Relaxed surfaces of TiHfN4Zn2 (Pc)

Miller indices refer to the conventional cell with roughly a = 5.2 Å, b = 6.3 Å, c = 5.4 Å, beta = 90.2°. A slab's termination, or an adsorbate's site, needn't be the most stable one. Unless it was free, the lattice is the bulk crystal's, which may come from another functional.

A (102) slab (10 Hf, 40 N, 10 Ti and 20 Zn atoms), relaxed in PBEsol with the first 24 atoms held:
80
Lattice="6.3202 0 0 0 11.7798 0 0 0 25.595" pbc="T T F"
N 2.295 4.663 10.778
N 4.025 10.553 10.778
N 5.601 4.623 10.874
N 0.72 10.513 10.874
Zn 3.993 1.694 12.314
Zn 2.327 7.584 12.314
Zn 0.764 1.656 12.367
Zn 5.556 7.546 12.367
N 5.551 0.334 12.645
N 0.769 6.224 12.645
N 2.371 0.37 12.674
N 3.949 6.26 12.674
Ti 5.56 4.561 12.904
Hf 2.344 4.68 12.904
Ti 0.76 10.451 12.904
Hf 3.977 10.57 12.904
N 4.025 3.4 13.185
N 2.295 9.29 13.185
N 0.72 3.361 13.281
N 5.601 9.251 13.281
Zn 2.327 0.432 14.721
Zn 3.993 6.322 14.721
Zn 5.556 0.394 14.774
Zn 0.764 6.284 14.774
Zn 0.85 4.117 7.821
Zn 4.036 4.162 7.805
Zn 5.47 10.007 7.821
Zn 2.284 10.052 7.805
N 2.424 2.934 7.86
N 5.602 2.871 7.878
N 0.718 8.761 7.878
N 3.897 8.824 7.86
Hf 3.931 1.414 8.187
Hf 2.389 7.304 8.187
N 2.284 0.103 8.276
N 5.602 0.073 8.281
Ti 0.699 1.327 8.306
N 0.718 5.963 8.281
N 4.036 5.993 8.276
Ti 5.621 7.217 8.306
Zn 5.539 2.94 10.014
Zn 2.345 2.963 9.96
Zn 0.781 8.83 10.014
Zn 3.975 8.853 9.96
N 0.755 1.584 10.218
N 3.94 1.625 10.221
N 2.381 7.515 10.221
N 5.565 7.474 10.218
Hf 2.352 0.009 10.564
Ti 0.752 5.833 10.647
Hf 3.968 5.899 10.564
Ti 5.568 11.723 10.647
N 5.542 4.993 14.878
N 0.778 10.883 14.878
N 2.373 5.025 15
N 3.947 10.915 15
Ti 0.764 3.403 15.436
Hf 3.976 3.513 15.387
Ti 5.557 9.292 15.436
Hf 2.344 9.403 15.387
N 5.599 2.127 15.597
N 2.314 2.154 15.591
N 0.722 8.017 15.597
N 4.006 8.044 15.591
N 0.752 3.693 17.368
N 5.568 9.583 17.368
N 3.938 3.705 17.503
Zn 2.337 4.993 17.474
N 2.382 9.595 17.503
Zn 3.983 10.883 17.474
Ti 5.555 1.951 17.574
Ti 0.765 7.841 17.574
Hf 2.378 2.07 17.659
Zn 5.505 4.938 17.721
Hf 3.942 7.96 17.659
Zn 0.815 10.828 17.721
N 4.038 0.916 17.935
N 2.282 6.806 17.935
N 0.716 0.905 18.029
N 5.604 6.795 18.029

A (010) slab (4 Hf, 16 N, 4 Ti and 8 Zn atoms), relaxed in PBEsol:
32
Lattice="5.2163 0 0 -0.018 5.4358 0 0 0 26.2012" pbc="T T F"
Zn 2.652 0.16 7.384
N 4.236 1.131 7.488
N 1.268 4.316 7.6
Ti 0.095 2.668 7.83
Hf 0.007 0.002 8.975
N 1.217 1.776 9.128
Zn 2.318 3.453 9.143
N 4.216 3.563 9.082
Zn 2.275 0.809 10.761
N 4.188 0.814 10.765
Hf 5.16 2.724 10.845
N 1.241 4.495 10.771
Ti 5.087 0.029 12.244
N 1.234 1.755 12.279
Zn 2.249 3.624 12.369
N 4.182 3.67 12.407
Zn 2.258 0.906 13.832
N 4.191 0.952 13.794
N 1.225 4.473 13.923
Ti 5.078 2.747 13.957
Hf 5.169 0.006 15.356
N 1.25 1.777 15.43
Zn 2.266 3.527 15.441
N 4.179 3.532 15.436
Zn 2.327 0.735 17.058
N 4.225 0.845 17.119
N 1.208 4.494 17.073
Hf -0.002 2.72 17.227
Ti 0.086 5.386 18.372
N 1.277 1.598 18.601
N 4.227 3.849 18.714
Zn 2.643 2.878 18.818

A (101) slab (6 Hf, 24 N, 6 Ti and 12 Zn atoms), relaxed in PBEsol with the first 16 atoms held:
48
Lattice="6.3202 0 0 0 7.5463 0 0 0 24.9402" pbc="T T F"
N 2.295 4.345 11.257
N 5.601 4.277 11.336
Ti 0.76 5.535 11.361
Hf 3.977 5.648 11.399
N 5.551 7.193 11.647
N 2.371 7.219 11.685
Zn 0.764 0.989 11.804
Zn 3.993 1.042 11.766
N 4.025 2.381 13.136
N 0.72 2.313 13.214
Ti 5.56 3.571 13.24
Hf 2.344 3.684 13.278
N 0.769 5.229 13.525
N 3.949 5.255 13.564
Zn 2.327 6.624 13.645
Zn 5.556 6.571 13.683
N 2.271 0.827 7.549
N 5.604 0.742 7.654
Hf 3.943 2.04 7.756
Ti 0.769 1.944 7.871
N 2.393 3.609 7.927
N 5.565 3.564 7.906
Zn 0.808 4.738 8.2
Zn 3.998 4.781 8.174
N 4.015 6.272 9.344
N 0.714 6.207 9.439
Hf 2.341 7.525 9.429
Ti 5.546 7.489 9.371
N 0.779 1.604 9.801
N 3.95 1.625 9.793
Zn 2.359 2.993 9.922
Zn 5.543 2.959 9.945
N 2.296 0.385 15.046
N 5.607 0.357 15.06
Ti 0.751 1.624 15.084
Hf 3.97 1.699 15.115
N 5.558 3.238 15.422
N 2.371 3.289 15.457
Zn 0.757 4.613 15.644
Zn 4.002 4.681 15.595
N 0.72 6.018 16.935
N 4.04 6.058 16.909
Ti 5.564 7.154 16.895
Hf 2.366 7.25 16.99
N 0.787 1.304 17.307
Zn 2.329 2.52 17.315
N 3.914 1.328 17.351
Zn 5.53 2.405 17.361

A (12-1) slab (10 Hf, 40 N, 10 Ti and 20 Zn atoms), relaxed in PBEsol with the first 21 atoms held:
80
Lattice="7.5214 0 0 0.3109 9.8384 0 0 0 25.6932" pbc="T T F"
N 3.795 6.427 10.928
N 5.834 8.934 10.883
Zn 2.521 9.501 12.344
Zn 4.129 2.072 12.364
Zn 6.087 4.587 12.429
Zn 0.563 7.075 12.384
N 2.145 1.706 12.727
N 4.103 4.165 12.726
N 6.024 6.659 12.725
N 0.461 9.092 12.693
Ti 5.807 8.921 12.824
Hf 7.488 1.456 12.901
Hf 1.925 3.95 12.942
Ti 3.849 6.5 12.871
N 5.442 0.983 13.235
N 3.876 8.414 13.197
N 7.4 3.538 13.35
N 1.918 6.045 13.305
Zn 4.168 4.185 14.805
Zn 6.126 6.611 14.765
Zn 0.523 9.021 14.785
Zn 6.086 0.623 7.802
Zn 0.543 3.034 7.847
Zn 2.524 5.449 7.839
Zn 4.471 7.944 7.821
N 4.161 0.135 7.888
N 6.09 2.62 7.916
N 0.538 5.013 7.886
N 2.522 7.465 7.871
Hf 0.329 7.188 8.18
N 7.788 9.265 8.201
Hf 2.3 9.704 8.214
N 2.037 1.954 8.292
Ti 3.959 2.289 8.329
N 3.957 4.288 8.319
Ti 5.899 4.686 8.309
N 5.804 6.683 8.299
Zn 4.187 0.084 9.999
Zn 6.174 2.518 10.013
Zn 0.578 5.003 10.01
Zn 2.524 7.477 10.019
N 4.132 2.129 10.238
N 6.082 4.589 10.238
N 0.501 7.091 10.239
N 2.462 9.534 10.251
Ti 1.89 1.917 10.587
Hf 3.851 4.378 10.584
Hf 5.801 6.866 10.6
Ti 7.754 9.307 10.64
N 7.539 1.396 10.685
N 1.857 3.821 10.727
N 4.1 6.196 14.922
N 6.083 8.64 14.894
N 0.214 1.229 14.992
Zn 2.132 1.717 15.119
N 2.154 3.749 15.051
Hf 5.614 0.995 15.446
Ti 7.464 3.573 15.43
Ti 1.97 5.973 15.42
Hf 3.974 8.342 15.41
N 5.538 3.121 15.63
N 7.476 5.533 15.624
N 1.862 7.94 15.628
N 3.546 0.603 15.675
N 0.17 3.333 17.394
Zn 2.176 3.754 17.38
N 2.14 5.791 17.407
Ti 3.477 0.758 17.626
N 5.725 0.89 17.573
Ti 5.388 3.148 17.59
N 4.094 8.205 17.551
Zn 0.168 1.338 17.734
Hf 7.392 5.565 17.698
Zn 4.111 6.2 17.726
Hf 1.845 8.099 17.703
N 3.59 2.616 17.877
Zn 6.023 8.718 17.891
N 1.695 0.277 18.032
N 5.463 4.957 18.068
N 7.458 7.547 18.18
